Relaxed structures: I-42m Zr3GeO8(101) on C2/m As2Te3(001)

3 cells of Zr3GeO8(101) on 3 of As2Te3(001), with [13-1] along [1-30]; the film is strained by +4.1% and −2.5% in the plane and −0.4% along its normal. The learned potential PET-MAD placed the film on the substrate, for up to three pairs of terminations. DFT then relaxed up to 6 Å on each side of the interface, with the rest of the substrate held and the rest of the film rigid, and the same atoms of each slab alone.

The interface (36 As, 12 Ge, 96 O, 54 Te and 36 Zr atoms), relaxed in r2SCAN+rVV10:
234
Lattice="-6.0325 -7.3267 0 6.0325 -7.3267 0 0 0 61.44" pbc="T T F"
As -1.996 -7.676 6.864
As 2.025 -7.676 6.864
As 0.014 -0.349 6.864
Te 0.003 -12.551 7.711
Te -2.008 -5.224 7.711
Te 2.014 -5.224 7.711
Te -4.007 -8.746 8.301
Te 0.014 -8.746 8.301
Te 4.036 -8.746 8.301
As -4.025 -6.027 9.68
As -0.003 -6.027 9.68
As 4.018 -6.027 9.68
Te -2.01 -10.848 10.776
Te 2.012 -10.848 10.776
Te 0.001 -3.521 10.776
Te -0.002 -14.357 11.432
Te -2.012 -7.03 11.432
Te 2.009 -7.03 11.432
As 0 -11.829 12.529
As -2.011 -4.503 12.529
As 2.011 -4.503 12.529
Te -4.022 -9.211 13.988
Te 0 -9.211 13.988
Te 4.022 -9.211 13.988
Te -4.022 -5.407 14.46
Te 0 -5.407 14.46
Te 4.022 -5.407 14.46
As -2.011 -10.3 15.486
As 2.011 -10.3 15.486
As 0 -2.974 15.486
As 0 -14.109 16.74
As -2.011 -6.782 16.74
As 2.011 -6.782 16.74
Te 0 -11.675 17.766
Te -2.011 -4.349 17.766
Te 2.011 -4.349 17.766
Te -4.022 -7.872 18.238
Te 0 -7.872 18.238
Te 4.022 -7.872 18.238
As -4.022 -5.253 19.698
As 0 -5.253 19.698
As 4.022 -5.253 19.698
Te -2.011 -10.048 20.783
Te 2.011 -10.048 20.783
Te 0 -2.721 20.783
Te 0 -13.552 21.433
Te -2.011 -6.225 21.433
Te 2.011 -6.225 21.433
As 0 -11.02 22.518
As -2.011 -3.693 22.518
As 2.011 -3.693 22.518
Te -4.022 -8.401 23.978
Te 0 -8.401 23.978
Te 4.022 -8.401 23.978
Te -2.011 -11.924 24.45
Te 2.011 -11.924 24.45
Te 0 -4.597 24.45
As -2.011 -9.491 25.476
As 2.011 -9.491 25.476
As 0 -2.164 25.476
As 0 -13.299 26.73
As -2.011 -5.972 26.73
As 2.011 -5.972 26.73
Te 0 -10.866 27.756
Te -2.011 -3.539 27.756
Te 2.011 -3.539 27.756
Te -4.022 -7.062 28.228
Te 0 -7.062 28.228
Te 4.022 -7.062 28.228
As -2.011 -11.77 29.687
As 2.011 -11.77 29.687
As 0 -4.443 29.687
Te -2.042 -9.287 30.842
Te 2.019 -9.251 30.839
Te -0.088 -1.937 30.778
Te 0.066 -12.753 31.437
Te 2.047 -5.496 31.392
Te -2.046 -5.412 31.386
As -1.998 -2.865 32.391
As 2.183 -3.055 32.514
As 0.03 -10.295 32.693
Te -0.079 -7.561 34.019
Te -3.901 -7.759 34.216
Te 4.354 -7.672 34.164
Te -2.038 -11.298 34.273
Te -0.11 -4.339 34.647
Te 1.595 -10.885 35.113
As 0.147 -1.752 35.323
As -1.848 -8.889 35.405
As 2.303 -8.483 36.097
O -1.84 -11.596 37.233
O 3.752 -9.099 37.209
O -1.816 -6.641 37.207
Zr -0.123 -5.319 37.62
Zr -0.208 -10.352 37.688
Zr -0.07 -0.354 37.726
O 0.939 -8.6 37.751
O 0.841 -13.338 37.874
O 0.896 -3.665 37.889
O 1.888 -6.117 38.001
O -4.135 -8.447 38.137
O 1.826 -10.985 38.247
Ge -2.564 -7.63 38.435
Ge 3.384 -5.239 38.439
Ge 3.357 -10.184 38.575
O -1.481 -9.015 38.889
O 4.449 -6.619 38.883
O -1.521 -4.154 38.865
O -0.336 -6.361 39.348
O -0.459 -1.541 39.288
O -0.434 -11.311 39.405
Zr 1.18 -7.658 39.593
Zr 1.186 -2.751 39.615
Zr 1.207 -12.513 39.691
O 3.005 -4.189 39.844
O 3.029 -9.076 39.919
O -2.961 -6.601 39.857
O -3.38 -9.154 40.738
O 2.601 -6.727 40.721
Zr -1.471 -10.148 40.837
O 0.525 -9.135 40.837
Zr 4.564 -7.714 40.831
O -5.504 -6.741 40.819
Zr -1.437 -5.277 40.848
O -3.352 -4.253 40.762
O 0.521 -4.233 40.864
O 0.183 -11.472 41.767
O 0.141 -6.569 41.774
O 0.14 -1.691 41.756
Zr 2.047 -10.055 41.938
Zr -3.978 -7.641 41.926
Zr 2.037 -5.185 41.917
O -2.527 -11.158 42.411
O 3.509 -8.704 42.425
O -2.528 -6.275 42.417
O 4.519 -6.361 42.534
O -1.509 -8.816 42.558
O -1.511 -3.932 42.567
Ge -0.217 -12.595 43.056
Ge -0.217 -7.71 43.056
Ge -0.217 -2.826 43.056
O 1.076 -8.802 43.584
O -4.956 -6.36 43.584
O 1.076 -3.918 43.584
O 2.023 -11.131 43.685
O -4.01 -8.689 43.685
O 2.023 -6.246 43.685
Zr -2.619 -10.08 44.188
Zr 3.414 -7.637 44.188
Zr -2.619 -5.195 44.188
O -0.578 -11.522 44.421
O -0.578 -6.637 44.421
O -0.578 -1.753 44.421
O -1.093 -9.165 45.174
O 4.939 -6.723 45.174
O -1.093 -4.281 45.174
Zr 0.912 -10.147 45.303
Zr -5.12 -7.705 45.303
Zr 0.912 -5.262 45.303
O 2.923 -9.183 45.418
O -3.109 -6.741 45.418
O 2.923 -4.299 45.418
O 2.414 -11.537 46.181
O -3.619 -9.095 46.181
O 2.414 -6.653 46.181
Zr -1.583 -12.527 46.435
Zr -1.583 -7.643 46.435
Zr -1.583 -2.759 46.435
O -0.217 -11.107 46.924
O -0.217 -6.222 46.924
O -0.217 -1.338 46.924
O 0.712 -13.642 47.006
O 0.712 -8.758 47.006
O 0.712 -3.873 47.006
Ge 2.035 -7.71 47.553
Ge -3.997 -5.268 47.553
Ge 2.035 -2.826 47.553
O -2.704 -11.245 48.082
O 3.329 -8.802 48.082
O -2.704 -6.36 48.082
O -1.757 -8.689 48.183
O 4.275 -6.246 48.183
O -1.757 -3.804 48.183
Zr -0.366 -10.08 48.686
Zr 5.666 -7.637 48.686
Zr -0.366 -5.195 48.686
O 1.674 -11.522 48.919
O -4.358 -9.079 48.919
O 1.674 -6.637 48.919
O 1.182 -9.182 49.689
O -4.851 -6.74 49.689
O 1.182 -4.297 49.689
O -0.813 -11.654 49.847
Zr 3.186 -10.135 49.78
Zr -2.847 -7.693 49.78
O -0.813 -6.769 49.847
Zr 3.186 -5.251 49.78
O -0.813 -1.885 49.847
O -1.306 -9.056 50.646
O 4.726 -6.614 50.646
O -1.306 -4.171 50.646
Zr 0.746 -12.528 50.93
Zr 0.746 -7.643 50.93
Zr 0.746 -2.759 50.93
O 2.108 -11.114 51.473
O 2.983 -8.752 51.492
O -3.924 -8.672 51.473
O -3.049 -6.309 51.492
O 2.108 -6.229 51.473
O 2.983 -3.867 51.492
Ge -1.809 -10.058 51.987
Ge 4.223 -7.615 51.987
Ge -1.809 -5.173 51.987
O -0.498 -11.217 52.337
O -0.498 -6.333 52.337
O -0.498 -1.448 52.337
O 0.712 -13.495 52.851
O 0.712 -8.61 52.851
O 0.712 -3.726 52.851
Zr 2.164 -10.111 53.33
O -2.027 -8.958 53.329
Zr -3.869 -7.668 53.33
O 4.005 -6.516 53.329
Zr 2.164 -5.226 53.33
O -2.027 -4.074 53.329
Zr -0.567 -12.278 54.004
Zr -0.567 -7.394 54.004
Zr -0.567 -2.51 54.004
O -2.417 -11.621 54.371
O 3.615 -9.179 54.371
O -2.417 -6.737 54.371
O 0.954 -11.099 54.596
O 0.955 -6.215 54.596
O 0.955 -1.331 54.596

The strained slab of I-42m Zr3GeO8(101) alone (12 Ge, 96 O and 36 Zr atoms), relaxed in r2SCAN+rVV10:
144
Lattice="-6.0325 -7.3267 0 6.0325 -7.3267 0 0 0 30.72" pbc="T T F"
O -1.683 -11.655 6.642
O 4.35 -9.213 6.642
O -1.682 -6.771 6.643
O 0.858 -13.513 7.219
Zr -0.105 -10.38 7.234
O 0.858 -8.629 7.219
Zr -0.105 -5.495 7.234
O 0.858 -3.744 7.219
Zr -0.105 -0.611 7.234
O 1.98 -11.033 7.447
O -4.053 -8.591 7.447
O 1.98 -6.148 7.447
Ge 3.516 -10.197 7.832
Ge -2.517 -7.755 7.832
Ge 3.516 -5.312 7.832
O -1.498 -9.154 8.323
O 4.534 -6.712 8.323
O -1.498 -4.269 8.324
Zr 1.388 -12.672 8.941
O -0.214 -11.331 8.919
Zr 1.388 -7.788 8.942
O -0.214 -6.447 8.919
Zr 1.388 -2.903 8.942
O -0.214 -1.562 8.919
O 3.135 -9.112 9.218
O -2.897 -6.669 9.218
O 3.135 -4.227 9.218
O -3.358 -9.179 10.189
O 2.675 -6.736 10.189
O -3.358 -4.294 10.189
Zr -1.406 -10.174 10.347
O 0.578 -9.091 10.299
Zr 4.626 -7.732 10.347
O -5.455 -6.649 10.299
Zr -1.406 -5.289 10.347
O 0.578 -4.207 10.3
O 0.129 -11.365 11.364
Zr 2.037 -10.13 11.404
Zr -3.996 -7.688 11.404
O 0.129 -6.481 11.364
Zr 2.037 -5.245 11.404
O 0.129 -1.596 11.364
O -2.552 -11.166 11.87
O 3.481 -8.723 11.87
O -2.552 -6.281 11.87
O -1.502 -8.822 12.028
O 4.531 -6.379 12.028
O -1.502 -3.937 12.028
Ge -0.209 -12.615 12.549
Ge -0.209 -7.73 12.549
Ge -0.209 -2.846 12.549
O 1.084 -8.822 13.078
O -4.949 -6.38 13.078
O 1.084 -3.938 13.078
O 2.03 -11.151 13.178
O -4.002 -8.709 13.178
O 2.03 -6.266 13.178
Zr -2.611 -10.1 13.681
Zr 3.421 -7.657 13.681
Zr -2.611 -5.215 13.681
O -0.571 -11.542 13.915
O -0.571 -6.657 13.915
O -0.571 -1.773 13.915
O -1.086 -9.185 14.668
O 4.947 -6.743 14.668
O -1.086 -4.301 14.668
Zr 0.92 -10.167 14.796
Zr -5.112 -7.725 14.796
Zr 0.92 -5.282 14.796
O 2.931 -9.203 14.912
O -3.101 -6.761 14.912
O 2.931 -4.319 14.912
O 2.421 -11.557 15.674
O -3.611 -9.115 15.674
O 2.421 -6.673 15.674
Zr -1.575 -12.547 15.928
Zr -1.575 -7.663 15.928
Zr -1.575 -2.778 15.928
O -0.21 -11.127 16.418
O -0.21 -6.242 16.418
O -0.21 -1.358 16.418
O 0.72 -13.662 16.5
O 0.72 -8.778 16.5
O 0.72 -3.893 16.5
Ge 2.043 -7.73 17.047
Ge -3.989 -5.288 17.047
Ge 2.043 -2.846 17.047
O -2.696 -11.265 17.576
O 3.336 -8.822 17.576
O -2.696 -6.38 17.576
O -1.749 -8.709 17.676
O 4.283 -6.266 17.676
O -1.75 -3.824 17.676
Zr -0.359 -10.099 18.179
Zr 5.674 -7.657 18.179
Zr -0.359 -5.215 18.179
O 1.682 -11.542 18.412
O -4.351 -9.099 18.412
O 1.682 -6.657 18.412
O 1.19 -9.202 19.182
O -4.843 -6.76 19.182
O 1.19 -4.317 19.182
O -0.805 -11.674 19.34
Zr 3.193 -10.155 19.273
Zr -2.839 -7.713 19.273
O -0.805 -6.789 19.34
Zr 3.193 -5.271 19.273
O -0.805 -1.905 19.34
O -1.298 -9.076 20.14
O 4.734 -6.633 20.14
O -1.298 -4.191 20.14
Zr 0.753 -12.548 20.423
Zr 0.753 -7.663 20.423
Zr 0.753 -2.779 20.423
O 2.116 -11.134 20.966
O 2.991 -8.772 20.985
O -3.917 -8.691 20.966
O -3.042 -6.329 20.985
O 2.116 -6.249 20.966
O 2.991 -3.887 20.985
Ge -1.802 -10.078 21.481
Ge 4.231 -7.635 21.481
Ge -1.801 -5.193 21.481
O -0.491 -11.237 21.83
O -0.491 -6.353 21.83
O -0.491 -1.468 21.83
O 0.72 -13.514 22.345
O 0.72 -8.63 22.345
O 0.72 -3.746 22.345
Zr 2.171 -10.13 22.824
O -2.02 -8.978 22.822
Zr -3.861 -7.688 22.824
O 4.013 -6.536 22.822
Zr 2.171 -5.246 22.824
O -2.02 -4.094 22.822
Zr -0.56 -12.298 23.497
Zr -0.56 -7.414 23.497
Zr -0.56 -2.53 23.497
O -2.409 -11.641 23.865
O 3.623 -9.199 23.865
O -2.409 -6.756 23.865
O 0.962 -11.119 24.09
O 0.962 -6.235 24.09
O 0.962 -1.35 24.09

The interface (36 As, 12 Ge, 96 O, 54 Te and 36 Zr atoms), relaxed in r2SCAN+rVV10:
234
Lattice="-6.0325 -7.3267 0 6.0325 -7.3267 0 0 0 61.44" pbc="T T F"
As -1.996 -7.676 6.736
As 2.025 -7.676 6.736
As 0.014 -0.349 6.736
Te 0.003 -12.551 7.583
Te -2.008 -5.224 7.583
Te 2.014 -5.224 7.583
Te -4.007 -8.746 8.173
Te 0.014 -8.746 8.173
Te 4.036 -8.746 8.173
As -4.025 -6.027 9.552
As -0.003 -6.027 9.552
As 4.018 -6.027 9.552
Te -2.01 -10.848 10.649
Te 2.012 -10.848 10.649
Te 0.001 -3.521 10.649
Te -0.002 -14.357 11.305
Te -2.012 -7.03 11.305
Te 2.009 -7.03 11.305
As 0 -11.829 12.401
As -2.011 -4.503 12.401
As 2.011 -4.503 12.401
Te -4.022 -9.211 13.861
Te 0 -9.211 13.861
Te 4.022 -9.211 13.861
Te -4.022 -5.407 14.332
Te 0 -5.407 14.332
Te 4.022 -5.407 14.332
As -2.011 -10.3 15.358
As 2.011 -10.3 15.358
As 0 -2.974 15.358
As 0 -14.109 16.612
As -2.011 -6.782 16.612
As 2.011 -6.782 16.612
Te 0 -11.675 17.639
Te -2.011 -4.349 17.639
Te 2.011 -4.349 17.639
Te -4.022 -7.872 18.11
Te 0 -7.872 18.11
Te 4.022 -7.872 18.11
As -4.022 -5.253 19.57
As 0 -5.253 19.57
As 4.022 -5.253 19.57
Te -2.011 -10.048 20.655
Te 2.011 -10.048 20.655
Te 0 -2.721 20.655
Te 0 -13.552 21.305
Te -2.011 -6.225 21.305
Te 2.011 -6.225 21.305
As 0 -11.02 22.391
As -2.011 -3.693 22.391
As 2.011 -3.693 22.391
Te -4.022 -8.401 23.85
Te 0 -8.401 23.85
Te 4.022 -8.401 23.85
Te -2.011 -11.924 24.322
Te 2.011 -11.924 24.322
Te 0 -4.597 24.322
As -2.011 -9.491 25.348
As 2.011 -9.491 25.348
As 0 -2.164 25.348
As 0 -13.299 26.602
As -2.011 -5.972 26.602
As 2.011 -5.972 26.602
Te 0 -10.866 27.628
Te -2.011 -3.539 27.628
Te 2.011 -3.539 27.628
Te -4.022 -7.062 28.1
Te 0 -7.062 28.1
Te 4.022 -7.062 28.1
As -2.011 -11.77 29.56
As 2.011 -11.77 29.56
As 0 -4.443 29.56
Te -1.956 -9.252 30.624
Te 2.028 -9.263 30.667
Te -0.042 -1.959 30.717
Te -0.017 -12.764 31.273
Te -2.048 -5.463 31.268
Te 2.043 -5.361 31.374
As -2.101 -2.943 32.271
As -0.125 -10.235 32.442
As 2.001 -2.972 32.535
Te -0.146 -7.555 33.641
Te 3.947 -7.595 33.741
Te -1.973 -11.177 34.362
Te 0.158 -3.893 34.4
Te 1.899 -11.151 34.463
Te -4.514 -7.382 34.75
As 1.821 -8.605 34.916
As -0.498 -1.57 35.392
As -2.062 -8.972 35.886
O -0.619 -9.427 37.018
O -3.06 -9.887 37.146
O 5.326 -6.887 37.23
O -0.623 -4.667 37.182
Zr -4.928 -6.093 37.498
Zr 1.011 -3.6 37.541
Zr 1.182 -8.44 37.645
O 2.726 -7.118 37.898
O -3.318 -4.786 37.946
O -3.28 -7.214 38.219
O 0.298 -11.716 38.348
O 2.744 -9.505 38.386
O 2.625 -4.532 38.424
Zr -1.552 -10.739 38.506
O 0.309 -6.885 38.538
O 0.56 -1.925 38.483
Zr 4.471 -8.092 38.574
Zr -1.584 -5.704 38.597
O 0.31 -14.24 39.525
O 0.22 -9.432 39.457
O 0.223 -4.494 39.528
Zr 1.971 -10.981 39.554
Zr 1.967 -6.04 39.599
Zr -3.971 -8.362 39.704
O -2.489 -9.738 40.046
O 3.625 -7.188 40.238
O -1.449 -12.011 40.302
O -1.562 -7.218 40.321
O -2.411 -4.767 40.264
O -1.38 -2.187 40.316
Ge -0.252 -13.183 40.848
Ge -0.259 -8.323 40.785
Ge -0.22 -3.392 40.851
O 1.111 -12.129 41.264
O 1.085 -7.262 41.252
O 1.173 -2.385 41.315
O 2.116 -9.835 41.386
O -3.953 -7.346 41.446
O 2.119 -4.958 41.416
Zr -2.553 -10.88 41.885
Zr 3.488 -8.452 41.895
Zr -2.521 -5.977 41.935
O -0.545 -9.425 42.129
O 5.528 -6.958 42.19
O -0.502 -4.509 42.19
O -0.989 -11.773 42.897
O -0.989 -6.889 42.897
O -0.989 -2.004 42.897
Zr 1.017 -10.791 43.026
Zr -5.015 -8.349 43.026
Zr 1.017 -5.907 43.026
O -3.004 -9.313 43.141
O 3.028 -6.871 43.141
O -3.004 -4.428 43.141
O 2.518 -9.401 43.904
O -3.514 -6.959 43.904
O 2.518 -4.516 43.904
Zr -1.478 -8.411 44.158
Zr 4.554 -5.969 44.158
Zr -1.478 -3.526 44.158
O -0.113 -9.832 44.647
O 5.92 -7.389 44.647
O -0.113 -4.947 44.647
O 0.817 -12.18 44.729
O 0.817 -7.296 44.729
O 0.817 -2.411 44.729
Ge 2.14 -8.344 45.276
Ge -3.892 -5.902 45.276
Ge 2.14 -3.459 45.276
O -2.599 -9.694 45.805
O 3.433 -7.251 45.805
O -2.599 -4.809 45.805
O -1.653 -12.25 45.906
O -1.652 -7.365 45.906
O -1.652 -2.481 45.906
Zr -0.262 -10.859 46.409
Zr -0.262 -5.974 46.409
Zr -0.262 -1.09 46.409
O 1.779 -9.417 46.642
O -4.254 -6.974 46.642
O 1.779 -4.532 46.642
O 1.264 -11.773 47.395
O 1.264 -6.889 47.395
O 1.264 -2.004 47.395
Zr -2.763 -8.349 47.524
Zr 3.27 -5.907 47.524
Zr -2.763 -3.465 47.524
O -0.752 -9.313 47.639
O 5.281 -6.871 47.639
O -0.752 -4.428 47.639
O -1.262 -11.843 48.402
O -1.262 -6.959 48.402
O -1.262 -2.074 48.402
Zr 0.774 -13.295 48.656
Zr 0.774 -8.411 48.656
Zr 0.774 -3.526 48.656
O 2.14 -9.832 49.145
O -3.893 -7.389 49.145
O 2.14 -4.947 49.145
O -2.963 -9.738 49.227
O 3.07 -7.296 49.227
O -2.963 -4.854 49.227
Ge -1.604 -10.757 49.765
Ge 4.428 -8.315 49.765
Ge -1.604 -5.873 49.765
O -0.317 -9.669 50.256
O 5.716 -7.227 50.256
O -0.317 -4.785 50.256
O 0.656 -12.255 50.454
O 0.656 -7.37 50.454
O 0.656 -2.486 50.454
Zr 2.109 -10.921 50.859
Zr -3.924 -8.479 50.859
Zr 2.109 -6.037 50.859
O -1.996 -11.828 51.127
O 4.037 -9.386 51.127
O -1.996 -6.944 51.127
O -2.42 -9.345 51.85
O 3.612 -6.903 51.85
O -2.42 -4.46 51.85
Zr -0.499 -13.191 52.063
Zr -0.499 -8.307 52.063
Zr -0.5 -3.422 52.063
O 1.574 -9.413 52.193
O -4.458 -6.97 52.193
O 1.574 -4.528 52.193
O 1.271 -11.935 53.094
O 1.271 -7.051 53.094
O 1.271 -2.166 53.094
Zr -2.675 -10.923 53.207
Zr 3.357 -8.481 53.207
Zr -2.675 -6.039 53.207
O -1.465 -12.332 53.572
O -0.656 -9.877 53.565
O -1.465 -7.448 53.572
O 5.376 -7.435 53.565
O -0.656 -4.993 53.565
O -1.465 -2.563 53.572
Ge 1.018 -10.338 53.754
Ge -5.014 -7.895 53.754
Ge 1.018 -5.453 53.754
O 2.116 -9.426 54.706
O -3.916 -6.984 54.706
O 2.116 -4.541 54.706

The strained slab of I-42m Zr3GeO8(101) alone (12 Ge, 96 O and 36 Zr atoms), relaxed in r2SCAN+rVV10:
144
Lattice="-6.0325 -7.3267 0 6.0325 -7.3267 0 0 0 30.72" pbc="T T F"
O -0.521 -9.523 6.545
O 5.511 -7.08 6.545
O -0.522 -4.638 6.545
Zr 1.009 -13.375 7.228
Zr 1.009 -8.491 7.228
Zr 1.009 -3.606 7.228
O -3.288 -9.605 7.307
O 2.744 -7.163 7.307
O -3.288 -4.72 7.307
O 2.698 -9.503 7.853
O -3.334 -7.061 7.853
O 2.698 -4.618 7.853
O 0.317 -11.697 7.986
Zr -1.601 -10.528 8.025
Zr 4.431 -8.086 8.025
O 0.316 -6.813 7.987
Zr -1.602 -5.644 8.025
O 0.316 -1.929 7.987
O 0.209 -14.224 9.012
O 0.209 -9.34 9.012
O 0.209 -4.455 9.012
Zr 2.02 -10.938 9.072
Zr -4.012 -8.496 9.072
Zr 2.02 -6.054 9.072
O -2.419 -9.637 9.714
O 3.614 -7.194 9.714
O -2.419 -4.752 9.714
O -1.477 -11.98 9.813
O -1.477 -7.095 9.813
O -1.477 -2.211 9.813
Ge -0.284 -13.143 10.366
Ge -0.284 -8.259 10.367
Ge -0.284 -3.374 10.367
O 1.129 -12.154 10.768
O 1.129 -7.269 10.768
O 1.129 -2.385 10.768
O 2.098 -9.839 10.887
O -3.934 -7.397 10.887
O 2.098 -4.955 10.887
Zr -2.563 -10.891 11.394
Zr 3.469 -8.449 11.394
Zr -2.563 -6.007 11.394
O -0.516 -9.401 11.677
O 5.517 -6.959 11.677
O -0.516 -4.517 11.677
O -0.989 -11.776 12.383
O -0.989 -6.892 12.383
O -0.989 -2.007 12.383
Zr 1.017 -10.794 12.512
Zr -5.015 -8.352 12.512
Zr 1.017 -5.91 12.512
O -3.004 -9.316 12.627
O 3.028 -6.874 12.627
O -3.004 -4.431 12.627
O 2.518 -9.404 13.39
O -3.514 -6.962 13.39
O 2.518 -4.52 13.39
Zr -1.478 -8.414 13.644
Zr 4.554 -5.972 13.644
Zr -1.478 -3.529 13.644
O -0.113 -9.835 14.133
O 5.92 -7.393 14.133
O -0.113 -4.95 14.133
O 0.817 -12.184 14.215
O 0.817 -7.299 14.215
O 0.817 -2.415 14.215
Ge 2.14 -8.347 14.762
Ge -3.892 -5.905 14.762
Ge 2.14 -3.462 14.762
O -2.599 -9.697 15.291
O 3.433 -7.255 15.291
O -2.599 -4.812 15.291
O -1.653 -12.253 15.392
O -1.652 -7.368 15.392
O -1.652 -2.484 15.392
Zr -0.262 -10.862 15.895
Zr -0.262 -5.977 15.895
Zr -0.262 -1.093 15.895
O 1.779 -9.42 16.128
O -4.254 -6.978 16.128
O 1.779 -4.535 16.128
O 1.264 -11.776 16.881
O 1.264 -6.892 16.881
O 1.264 -2.007 16.881
Zr -2.763 -8.352 17.01
Zr 3.27 -5.91 17.01
Zr -2.763 -3.468 17.01
O -0.752 -9.316 17.125
O 5.281 -6.874 17.125
O -0.752 -4.431 17.125
O -1.262 -11.846 17.887
O -1.262 -6.962 17.887
O -1.262 -2.077 17.887
Zr 0.774 -13.298 18.142
Zr 0.774 -8.414 18.142
Zr 0.774 -3.529 18.142
O 2.14 -9.835 18.631
O -3.893 -7.393 18.631
O 2.14 -4.95 18.631
O -2.963 -9.741 18.713
O 3.07 -7.299 18.713
O -2.963 -4.857 18.713
Ge -1.604 -10.76 19.251
Ge 4.428 -8.318 19.251
Ge -1.604 -5.876 19.251
O -0.317 -9.673 19.742
O 5.716 -7.23 19.742
O -0.317 -4.788 19.742
O 0.656 -12.258 19.94
O 0.656 -7.373 19.94
O 0.656 -2.489 19.94
Zr 2.109 -10.924 20.345
Zr -3.924 -8.482 20.345
Zr 2.109 -6.04 20.345
O -1.996 -11.831 20.613
O 4.037 -9.389 20.613
O -1.996 -6.947 20.613
O -2.42 -9.348 21.335
O 3.612 -6.906 21.335
O -2.42 -4.463 21.335
Zr -0.499 -13.194 21.549
Zr -0.499 -8.31 21.549
Zr -0.499 -3.425 21.549
O 1.574 -9.416 21.679
O -4.458 -6.973 21.679
O 1.574 -4.531 21.679
O 1.271 -11.938 22.58
O 1.271 -7.054 22.58
O 1.271 -2.17 22.58
Zr -2.675 -10.926 22.693
Zr 3.357 -8.484 22.693
Zr -2.675 -6.042 22.693
O -1.465 -12.335 23.058
O -0.656 -9.88 23.05
O -1.465 -7.451 23.058
O 5.376 -7.438 23.05
O -0.656 -4.996 23.05
O -1.465 -2.566 23.058
Ge 1.018 -10.341 23.24
Ge -5.014 -7.898 23.24
Ge 1.018 -5.456 23.24
O 2.116 -9.429 24.192
O -3.916 -6.987 24.192
O 2.116 -4.544 24.192
